Relaxed structures from a DFT study of B on Si's site next to interstitial C in Si (Fd-3m)

They can include metastable forms, forms that only their symmetry keeps from distorting, and reference structures, such as a clean host or a free molecule. Many lattices were held, and may come from another functional. Learned potentials proposed many of the starting structures, and made any amorphous part.

A supercell with the defect (1 B, 1 C and 215 Si atoms, net moment 1 μB), relaxed in HSE06:
217
Lattice="16.3327 0 0 0 0 16.3327 0 -16.3327 0" pbc="T T T"
Si 0.676 -15.655 0.673
Si 6.121 -15.651 0.69
Si 11.582 -15.654 0.672
Si 3.39 -12.931 0.675
Si 8.852 -12.93 0.683
Si 14.294 -12.936 0.67
Si 0.674 -10.224 0.664
Si 6.124 -10.209 0.68
Si 11.572 -10.208 0.681
Si 3.397 -7.489 0.684
Si 8.846 -7.487 0.681
Si 14.295 -7.48 0.674
Si 0.677 -4.762 0.677
Si 6.118 -4.766 0.686
Si 11.578 -4.766 0.682
Si 3.391 -2.042 0.676
Si 8.85 -2.044 0.695
Si 14.294 -2.042 0.677
Si 4.75 -14.29 2.042
Si 10.221 -14.291 2.035
Si 15.652 -14.293 2.04
Si 2.036 -11.569 2.041
Si 7.486 -11.569 2.04
Si 12.937 -11.57 2.036
Si 4.763 -8.847 2.042
Si 10.209 -8.847 2.042
Si 15.654 -8.847 2.042
Si 2.036 -6.125 2.042
Si 7.485 -6.125 2.043
Si 12.938 -6.125 2.047
Si 4.75 -3.404 2.041
Si 10.221 -3.403 2.049
Si 15.653 -3.402 2.044
Si 2.034 -0.681 2.042
Si 7.484 -0.68 2.042
Si 12.936 -0.681 2.042
Si 3.391 -15.652 3.407
Si 14.294 -15.653 3.407
Si 8.85 -15.65 3.388
Si 0.677 -12.932 3.407
Si 6.118 -12.928 3.396
Si 11.578 -12.928 3.401
Si 3.398 -10.205 3.4
Si 8.846 -10.207 3.402
Si 14.295 -10.215 3.409
Si 0.674 -7.47 3.419
Si 6.124 -7.486 3.404
Si 11.572 -7.487 3.402
Si 3.391 -4.764 3.408
Si 8.852 -4.765 3.401
Si 14.295 -4.758 3.414
Si 0.676 -2.039 3.41
Si 6.121 -2.043 3.393
Si 11.582 -2.04 3.412
Si 7.492 -14.285 4.747
Si 2.031 -14.292 4.776
Si 12.931 -14.293 4.768
Si 4.759 -11.565 4.76
Si 10.214 -11.565 4.759
Si 15.645 -11.589 4.783
Si 2.036 -8.846 4.764
Si 7.486 -8.846 4.764
Si 12.937 -8.842 4.764
Si 4.758 -6.126 4.762
Si 10.212 -6.125 4.764
Si 15.661 -6.087 4.802
Si 2.038 -3.396 4.775
Si 7.48 -3.406 4.752
Si 12.945 -3.396 4.784
Si 4.773 -0.675 4.752
Si 10.197 -0.682 4.75
Si 15.651 -0.679 4.777
Si 0.675 -15.657 6.147
Si 6.139 -15.648 6.108
Si 11.539 -15.643 6.106
Si 3.403 -12.928 6.123
Si 8.842 -12.919 6.114
Si 0.677 -10.212 6.126
Si 6.118 -10.202 6.122
Si 11.577 -10.207 6.123
Si 3.391 -7.48 6.125
Si 8.852 -7.488 6.124
Si 14.295 -7.475 6.13
Si 6.127 -4.77 6.119
Si 11.57 -4.762 6.127
Si 3.428 -2.046 6.111
Si 8.836 -2.044 6.112
Si 14.297 -12.968 6.163
Si 0.67 -4.693 6.195
Si 14.294 -2.024 6.159
Si 4.799 -14.272 7.466
Si 10.191 -14.283 7.477
Si 2.031 -11.581 7.487
Si 7.492 -11.552 7.479
Si 12.931 -11.574 7.487
Si 4.75 -8.847 7.485
Si 10.221 -8.84 7.485
Si 15.652 -8.845 7.487
Si 2.037 -6.113 7.493
Si 7.48 -6.135 7.483
Si 12.944 -6.105 7.492
Si 4.777 -3.406 7.482
Si 10.181 -3.416 7.473
Si 2.106 -0.654 7.464
Si 7.485 -0.68 7.477
Si 12.86 -0.69 7.467
Si 15.624 -14.364 7.558
Si 15.681 -3.277 7.612
Si 3.46 -15.633 8.826
Si 8.837 -15.647 8.842
Si 6.139 -12.913 8.842
Si 11.539 -12.911 8.837
Si 3.391 -10.212 8.846
Si 8.85 -10.194 8.844
Si 14.294 -10.212 8.847
Si 0.676 -7.479 8.85
Si 6.121 -7.495 8.846
Si 11.582 -7.477 8.848
Si 3.429 -4.778 8.843
Si 8.836 -4.777 8.845
Si 11.52 -2.053 8.835
Si 6.134 -2.045 8.844
Si 14.163 -15.706 8.9
Si 0.675 -12.953 8.851
Si 14.295 -4.73 8.864
Si 0.835 -1.913 8.976
Si 2.107 -14.268 10.181
Si 7.485 -14.283 10.207
Si 12.859 -14.272 10.217
Si 4.773 -11.558 10.202
Si 10.197 -11.555 10.21
Si 15.651 -11.582 10.206
Si 2.034 -8.847 10.208
Si 7.485 -8.847 10.208
Si 12.937 -8.847 10.208
Si 4.773 -6.136 10.213
Si 10.197 -6.138 10.206
Si 15.651 -6.112 10.21
Si 2.106 -3.424 10.234
Si 7.486 -3.411 10.209
Si 12.861 -3.421 10.199
C 0.158 -0.677 10.208
Si 4.785 -0.68 10.208
Si 10.184 -0.681 10.208
B 15.017 -0.683 10.208
Si 0.838 -15.778 11.443
Si 14.166 -1.991 11.518
Si 6.134 -15.649 11.572
Si 11.52 -15.641 11.581
Si 14.294 -12.965 11.55
Si 3.429 -12.916 11.573
Si 8.836 -12.917 11.572
Si 0.676 -10.215 11.567
Si 6.121 -10.199 11.569
Si 11.582 -10.217 11.568
Si 3.391 -7.481 11.569
Si 8.85 -7.501 11.572
Si 14.294 -7.482 11.569
Si 6.139 -4.781 11.574
Si 11.54 -4.783 11.578
Si 0.676 -4.741 11.564
Si 3.461 -2.063 11.589
Si 8.836 -2.047 11.574
Si 15.68 -14.417 12.805
Si 4.777 -14.287 12.934
Si 10.181 -14.278 12.943
Si 2.038 -11.581 12.923
Si 7.479 -11.558 12.934
Si 12.945 -11.59 12.923
Si 10.221 -8.854 12.931
Si 4.75 -8.846 12.931
Si 15.653 -8.849 12.929
Si 2.031 -6.113 12.929
Si 7.493 -6.141 12.936
Si 12.931 -6.121 12.929
Si 4.8 -3.422 12.95
Si 10.192 -3.411 12.938
Si 15.625 -3.332 12.86
Si 7.485 -0.682 12.938
Si 12.86 -0.671 12.949
Si 2.107 -0.708 12.952
Si 0.67 -13.001 14.22
Si 8.836 -15.651 14.304
Si 14.294 -15.67 14.258
Si 3.429 -15.649 14.305
Si 6.127 -12.925 14.297
Si 11.571 -12.932 14.289
Si 3.391 -10.214 14.291
Si 8.852 -10.207 14.292
Si 14.295 -10.219 14.285
Si 0.677 -7.482 14.289
Si 6.118 -7.492 14.293
Si 11.578 -7.488 14.293
Si 3.403 -4.765 14.293
Si 8.843 -4.774 14.302
Si 14.298 -4.727 14.254
Si 11.539 -2.051 14.31
Si 0.676 -2.037 14.269
Si 6.14 -2.047 14.308
Si 2.037 -14.298 15.64
Si 12.944 -14.298 15.632
Si 15.661 -11.608 15.613
Si 15.646 -6.106 15.633
Si 2.031 -3.402 15.64
Si 12.932 -3.401 15.648
Si 15.651 -0.683 15.639
Si 7.48 -14.288 15.663
Si 4.758 -11.568 15.654
Si 10.212 -11.569 15.652
Si 12.938 -8.853 15.651
Si 2.036 -8.848 15.652
Si 7.486 -8.849 15.652
Si 4.759 -6.128 15.656
Si 10.215 -6.129 15.656
Si 7.493 -3.409 15.669
Si 4.773 -0.686 15.664
Si 10.197 -0.679 15.666
